Relaxed structures from a DFT study of SiMe3(NMe2) adsorbed on amorphous HfO2 with 6.7 OH per nm²

They can include metastable forms and reference structures, such as a clean host or a free molecule. Learned potentials proposed many of the starting structures, and made any amorphous part.

A slab (C5H29Hf28NO63Si), relaxed in r2SCAN+rVV10 with the first 49 atoms held:
127
Lattice="11.0452 0 0 -0.3012 10.8186 0 0 0 34" pbc="T T F"
H 3.936 6.808 5
O 4.146 7.473 5.655
H 0.503 1.544 6.021
H 2.618 3.776 6.006
O 1.034 0.885 6.479
O 1.971 3.436 6.627
H 6.892 8.544 6.691
O 1.544 9.102 6.869
O 9.528 8.735 7.066
Hf 3.057 7.979 7.209
H 4.377 10.627 7.22
O 2.018 6.307 7.3
O 4.565 9.685 7.311
O 6.901 8.257 7.61
Hf -0.088 9.996 7.559
O 10.165 4.413 7.75
Hf 2.333 1.742 7.914
O 4.261 1.958 7.916
Hf 1.026 4.792 7.981
H 6.879 6.044 7.958
O 9.872 0.572 8.287
O 6.962 5.309 8.578
O 7.571 2.533 8.751
Hf 8.725 8.243 8.782
O 1.72 0.124 8.932
Hf 5.617 9.168 9.042
O 1.548 3.061 9.13
Hf 8.717 4.309 9.109
O 3.958 7.954 9.117
Hf 5.618 2.347 9.356
O 9.403 6.454 9.389
O 10.53 9.066 9.431
O 5.564 0.263 9.567
Hf 8.797 1.012 9.78
O 7.66 9.826 9.836
O 0.983 5.385 9.872
O 5.046 4.194 9.951
O 6.887 7.56 9.973
O 9.74 2.813 10.215
Hf 6.206 5.764 10.69
O 1.466 8.172 10.661
Hf 0.733 10.249 10.7
Hf -0.152 6.857 10.828
Hf 0.517 3.438 10.92
O 7.726 4.499 10.956
O 4.279 2.079 11.061
O 6.846 1.814 11.203
Hf 3.387 7.977 11.179
O 5.192 9.052 11.168
O 9.961 0.166 11.247
O 0.99 1.477 11.333
O 4.179 6.114 11.336
O 2.792 10.162 11.54
Hf 5.188 0.301 11.638
O 10.286 5.045 11.584
Hf 4.035 3.989 11.781
O 9.39 8.094 11.795
Hf 7.367 8.723 11.775
O 2.087 3.909 12.148
O 6.729 6.893 12.478
Hf 7.483 3.121 12.608
O 5.789 4.256 12.608
O 6.686 10.474 12.569
O 0.443 9.89 12.716
O 0.378 6.871 12.919
Hf 10.772 1.055 12.96
O -0.079 3.155 13.173
O 3.004 8.11 13.248
O 8.851 1.723 13.274
O 4.381 0.184 13.499
Hf 10.216 5.151 13.566
Hf 10.134 8.577 13.741
Hf 2.231 10.074 13.734
O 8.281 4.678 13.812
H 5.814 4.81 13.946
O 7.934 8.75 13.877
O 3.195 5.239 14.019
O 1.552 1.228 14.056
O 6.558 1.908 14.149
Hf 1.849 3.311 14.121
O 3.89 2.884 14.181
Hf 7.942 0.166 14.272
O 9.647 10.495 14.333
Hf 7.403 6.673 14.375
Hf 1.905 6.81 14.377
O 9.442 6.816 14.621
O 0.732 5.031 14.805
O 5.895 5.237 14.876
O 0.973 8.621 14.867
Hf 4.885 1.334 15.039
H 10.146 2.456 15.378
O 6.062 10.607 15.617
O 3.075 10.673 15.686
Hf 4.147 4.683 15.777
H 5.914 9.661 15.805
O 6.566 7.614 15.94
H 7.934 3.121 16.046
H 10.913 1.021 16.083
O 2.314 3.568 16.22
O 2.916 6.446 16.186
C 10.193 1.817 16.265
H 2.47 10.694 16.432
N 8.846 1.273 16.528
H 1.628 4.17 16.534
H 6.004 7.093 16.534
O 4.847 2.746 16.642
H 8.535 8.787 16.602
H 10.222 9.367 16.728
C 7.988 2.421 16.884
H 3.109 6.89 17.015
H 6.98 2.089 17.111
H 10.544 2.436 17.099
C 9.266 9.276 17.252
H 4.471 2.642 17.52
O 4.862 5.498 17.496
H 8.384 2.959 17.758
Si 8.947 0.088 17.887
H 5.597 5.065 17.938
H 6.199 10.451 18.03
H 9.422 8.604 18.102
C 6.99 10.729 18.725
H 0.137 0.749 18.813
C 10.15 0.745 19.167
H 6.998 0.828 19.241
H 9.904 1.758 19.494
H 7.068 9.942 19.48
H 10.109 0.102 20.05

A slab (C5H29Hf28NO63Si), relaxed in r2SCAN+rVV10 with the first 49 atoms held:
127
Lattice="11.0452 0 0 -0.3012 10.8186 0 0 0 34" pbc="T T F"
H 3.936 6.808 5
O 4.146 7.473 5.655
H 0.503 1.544 6.021
H 2.618 3.776 6.006
O 1.034 0.885 6.479
O 1.971 3.436 6.627
H 6.892 8.544 6.691
O 1.544 9.102 6.869
O 9.528 8.735 7.066
Hf 3.057 7.979 7.209
H 4.377 10.627 7.22
O 2.018 6.307 7.3
O 4.565 9.685 7.311
O 6.901 8.257 7.61
Hf -0.088 9.996 7.559
O 10.165 4.413 7.75
Hf 2.333 1.742 7.914
O 4.261 1.958 7.916
Hf 1.026 4.792 7.981
H 6.879 6.044 7.958
O 9.872 0.572 8.287
O 6.962 5.309 8.578
O 7.571 2.533 8.751
Hf 8.725 8.243 8.782
O 1.72 0.124 8.932
Hf 5.617 9.168 9.042
O 1.548 3.061 9.13
Hf 8.717 4.309 9.109
O 3.958 7.954 9.117
Hf 5.618 2.347 9.356
O 9.403 6.454 9.389
O 10.53 9.066 9.431
O 5.564 0.263 9.567
Hf 8.797 1.012 9.78
O 7.66 9.826 9.836
O 0.983 5.385 9.872
O 5.046 4.194 9.951
O 6.887 7.56 9.973
O 9.74 2.813 10.215
Hf 6.206 5.764 10.69
O 1.466 8.172 10.661
Hf 0.733 10.249 10.7
Hf -0.152 6.857 10.828
Hf 0.517 3.438 10.92
O 7.726 4.499 10.956
O 4.279 2.079 11.061
O 6.846 1.814 11.203
Hf 3.387 7.977 11.179
O 5.192 9.052 11.168
O 9.971 0.159 11.252
O 0.987 1.481 11.341
O 4.175 6.114 11.331
Hf 5.155 0.299 11.638
O 10.296 5.038 11.596
O 2.799 10.177 11.55
Hf 7.385 8.699 11.745
Hf 4.027 4 11.772
O 9.41 8.092 11.791
O 2.086 3.881 12.159
O 6.743 6.886 12.47
O 6.692 10.459 12.492
Hf 7.486 3.13 12.601
O 5.777 4.25 12.608
O 0.458 9.905 12.729
O 0.395 6.867 12.92
Hf 10.792 1.062 12.985
O 8.861 1.718 13.224
O -0.073 3.155 13.233
O 3.019 8.11 13.244
O 4.435 0.155 13.532
Hf 10.225 5.153 13.582
Hf 10.164 8.597 13.75
O 8.286 4.693 13.813
O 7.947 8.768 13.835
Hf 2.256 10.09 13.76
H 5.802 4.88 13.916
O 3.198 5.197 14.018
Hf 7.92 0.138 14.142
O 1.568 1.227 14.075
O 6.572 1.873 14.093
Hf 1.862 3.328 14.157
O 3.895 2.853 14.265
Hf 7.421 6.708 14.381
Hf 1.933 6.802 14.377
O 9.635 10.52 14.387
O 9.463 6.842 14.62
O 0.74 5.044 14.835
O 5.881 5.326 14.837
O 0.995 8.621 14.863
Hf 4.931 1.348 15.09
O 3.115 10.701 15.713
O 6.231 10.682 15.692
H 8.223 2.302 15.809
Hf 4.199 4.664 15.801
O 6.611 7.685 15.936
H 6.123 9.742 15.938
H 9.948 2.458 16.138
O 2.363 3.573 16.246
O 2.957 6.454 16.17
H 2.5 10.775 16.448
H 6.046 7.171 16.533
C 8.992 2.151 16.574
O 5.111 2.836 16.578
H 1.701 4.166 16.621
H 7.6 5.032 16.706
H 9.078 1.093 16.831
H 9.335 5.313 16.927
H 3.168 6.917 16.984
H 5.791 2.888 17.301
C 8.419 4.993 17.433
O 4.904 5.54 17.489
H 7.083 0.737 17.994
Si 8.581 3.238 18.03
H 5.567 5.09 18.015
H 8.211 5.727 18.214
N 6.996 2.744 18.644
C 6.781 1.312 18.868
H 5.716 1.124 19.036
H 10.87 3.361 18.962
C 9.889 3.083 19.357
H 7.327 0.941 19.748
H 9.966 2.058 19.727
H 6.731 4.569 19.679
C 6.496 3.509 19.786
H 5.408 3.408 19.863
H 9.682 3.734 20.21
H 6.933 3.167 20.735

A slab (C5H29Hf28NO63Si), relaxed in r2SCAN+rVV10 with the first 49 atoms held:
127
Lattice="11.0452 0 0 -0.3012 10.8186 0 0 0 34" pbc="T T F"
H 3.936 6.808 5
O 4.146 7.473 5.655
H 0.503 1.544 6.021
H 2.618 3.776 6.006
O 1.034 0.885 6.479
O 1.971 3.436 6.627
H 6.892 8.544 6.691
O 1.544 9.102 6.869
O 9.528 8.735 7.066
Hf 3.057 7.979 7.209
H 4.377 10.627 7.22
O 2.018 6.307 7.3
O 4.565 9.685 7.311
O 6.901 8.257 7.61
Hf -0.088 9.996 7.559
O 10.165 4.413 7.75
Hf 2.333 1.742 7.914
O 4.261 1.958 7.916
Hf 1.026 4.792 7.981
H 6.879 6.044 7.958
O 9.872 0.572 8.287
O 6.962 5.309 8.578
O 7.571 2.533 8.751
Hf 8.725 8.243 8.782
O 1.72 0.124 8.932
Hf 5.617 9.168 9.042
O 1.548 3.061 9.13
Hf 8.717 4.309 9.109
O 3.958 7.954 9.117
Hf 5.618 2.347 9.356
O 9.403 6.454 9.389
O 10.53 9.066 9.431
O 5.564 0.263 9.567
Hf 8.797 1.012 9.78
O 7.66 9.826 9.836
O 0.983 5.385 9.872
O 5.046 4.194 9.951
O 6.887 7.56 9.973
O 9.74 2.813 10.215
Hf 6.206 5.764 10.69
O 1.466 8.172 10.661
Hf 0.733 10.249 10.7
Hf -0.152 6.857 10.828
Hf 0.517 3.438 10.92
O 7.726 4.499 10.956
O 4.279 2.079 11.061
O 6.846 1.814 11.203
Hf 3.387 7.977 11.179
O 5.192 9.052 11.168
O 9.96 0.161 11.249
O 0.987 1.475 11.334
O 4.178 6.114 11.334
O 2.793 10.162 11.544
Hf 5.191 0.303 11.64
O 10.286 5.044 11.58
Hf 4.031 3.995 11.771
O 9.389 8.092 11.792
Hf 7.37 8.726 11.773
O 2.09 3.894 12.151
O 6.725 6.895 12.475
Hf 7.477 3.113 12.617
O 5.778 4.239 12.614
O 6.687 10.473 12.572
O 0.443 9.893 12.717
O 0.374 6.87 12.916
Hf 10.773 1.054 12.965
O -0.081 3.155 13.173
O 3.007 8.107 13.247
O 8.85 1.711 13.264
O 4.388 0.193 13.499
Hf 10.21 5.152 13.562
Hf 10.137 8.576 13.737
Hf 2.24 10.073 13.73
O 8.272 4.682 13.802
O 7.943 8.757 13.873
H 5.807 4.796 13.962
O 3.192 5.221 14.021
O 1.547 1.226 14.064
Hf 1.846 3.313 14.131
O 6.567 1.896 14.164
Hf 7.946 0.159 14.275
O 3.884 2.871 14.251
Hf 7.388 6.672 14.37
Hf 1.907 6.803 14.375
O 9.659 10.499 14.372
O 9.433 6.82 14.623
O 0.725 5.038 14.8
O 5.888 5.232 14.884
O 0.969 8.609 14.858
Hf 4.89 1.312 15.068
H 9.342 3.089 15.454
O 6.082 10.596 15.64
H 10.708 1.957 15.65
O 3.08 10.656 15.683
Hf 4.138 4.665 15.794
H 5.949 9.646 15.826
O 6.498 7.632 15.888
C 9.842 2.403 16.141
O 2.283 3.585 16.227
O 2.906 6.438 16.189
H 0.29 10.456 16.284
H 2.447 10.716 16.405
N 8.895 1.349 16.541
H 7.271 2.678 16.453
H 1.604 4.198 16.535
H 5.928 7.112 16.475
O 4.852 2.759 16.635
H 8.56 8.889 16.688
H 10.203 2.981 17.006
H 3.111 6.903 17.003
C 7.756 2.029 17.182
C 0.45 0.034 17.289
H 0.98 0.986 17.383
H 7.034 1.292 17.535
O 4.875 5.504 17.493
H 4.967 2.734 17.586
Si 9.686 0.207 17.694
C 8.514 9.39 17.657
H 5.665 5.166 17.919
H 7.456 9.474 17.911
H 8.076 2.648 18.031
H 0.587 10.142 17.997
H 8.977 8.72 18.387
C 9.57 0.92 19.426
H 9.986 1.928 19.49
H 8.549 0.95 19.809
H 10.154 0.288 20.1

A slab (C5H29Hf28NO63Si), relaxed in r2SCAN+rVV10 with the first 49 atoms held:
127
Lattice="11.0452 0 0 -0.3012 10.8186 0 0 0 34" pbc="T T F"
H 3.936 6.808 5
O 4.146 7.473 5.655
H 0.503 1.544 6.021
H 2.618 3.776 6.006
O 1.034 0.885 6.479
O 1.971 3.436 6.627
H 6.892 8.544 6.691
O 1.544 9.102 6.869
O 9.528 8.735 7.066
Hf 3.057 7.979 7.209
H 4.377 10.627 7.22
O 2.018 6.307 7.3
O 4.565 9.685 7.311
O 6.901 8.257 7.61
Hf -0.088 9.996 7.559
O 10.165 4.413 7.75
Hf 2.333 1.742 7.914
O 4.261 1.958 7.916
Hf 1.026 4.792 7.981
H 6.879 6.044 7.958
O 9.872 0.572 8.287
O 6.962 5.309 8.578
O 7.571 2.533 8.751
Hf 8.725 8.243 8.782
O 1.72 0.124 8.932
Hf 5.617 9.168 9.042
O 1.548 3.061 9.13
Hf 8.717 4.309 9.109
O 3.958 7.954 9.117
Hf 5.618 2.347 9.356
O 9.403 6.454 9.389
O 10.53 9.066 9.431
O 5.564 0.263 9.567
Hf 8.797 1.012 9.78
O 7.66 9.826 9.836
O 0.983 5.385 9.872
O 5.046 4.194 9.951
O 6.887 7.56 9.973
O 9.74 2.813 10.215
Hf 6.206 5.764 10.69
O 1.466 8.172 10.661
Hf 0.733 10.249 10.7
Hf -0.152 6.857 10.828
Hf 0.517 3.438 10.92
O 7.726 4.499 10.956
O 4.279 2.079 11.061
O 6.846 1.814 11.203
Hf 3.387 7.977 11.179
O 5.192 9.052 11.168
O 9.97 0.159 11.252
O 0.986 1.481 11.341
O 4.175 6.114 11.331
Hf 5.155 0.299 11.637
O 10.296 5.038 11.596
O 2.799 10.177 11.55
Hf 7.385 8.699 11.745
Hf 4.027 4 11.772
O 9.41 8.092 11.791
O 2.086 3.88 12.159
O 6.743 6.885 12.47
O 6.693 10.459 12.491
Hf 7.485 3.13 12.601
O 5.777 4.25 12.609
O 0.457 9.905 12.729
O 0.394 6.867 12.92
Hf 10.792 1.062 12.985
O 8.861 1.719 13.224
O -0.073 3.155 13.233
O 3.019 8.11 13.244
O 4.435 0.154 13.531
Hf 10.225 5.153 13.582
Hf 10.164 8.596 13.75
O 8.286 4.693 13.813
O 7.947 8.767 13.835
Hf 2.256 10.089 13.76
H 5.802 4.88 13.918
O 3.198 5.196 14.018
Hf 7.92 0.137 14.141
O 1.568 1.226 14.075
O 6.572 1.873 14.093
Hf 1.861 3.328 14.157
O 3.895 2.852 14.266
Hf 7.421 6.708 14.381
Hf 1.934 6.802 14.376
O 9.635 10.52 14.387
O 9.463 6.842 14.62
O 0.74 5.044 14.835
O 5.88 5.325 14.838
O 0.995 8.62 14.863
Hf 4.931 1.346 15.09
O 3.115 10.7 15.713
O 6.232 10.681 15.691
H 8.232 2.308 15.809
Hf 4.199 4.662 15.802
O 6.61 7.686 15.935
H 6.124 9.74 15.937
H 9.954 2.486 16.141
O 2.361 3.573 16.246
O 2.958 6.454 16.17
H 2.5 10.774 16.448
H 6.045 7.172 16.532
C 9.002 2.163 16.574
O 5.11 2.833 16.578
H 1.699 4.166 16.62
H 7.588 5.03 16.712
H 9.103 1.105 16.825
H 9.317 5.326 16.952
H 3.168 6.914 16.985
H 5.79 2.879 17.303
C 8.399 4.995 17.446
O 4.9 5.536 17.492
H 7.107 0.723 17.977
Si 8.575 3.237 18.035
H 5.562 5.085 18.018
H 8.177 5.722 18.229
N 6.993 2.724 18.64
C 6.794 1.288 18.853
H 5.729 1.086 19.014
H 10.857 3.381 18.983
C 9.877 3.088 19.369
H 7.339 0.918 19.733
H 9.964 2.06 19.73
H 6.703 4.538 19.688
C 6.478 3.474 19.785
H 5.391 3.362 19.854
H 9.657 3.728 20.226
H 6.913 3.129 20.733
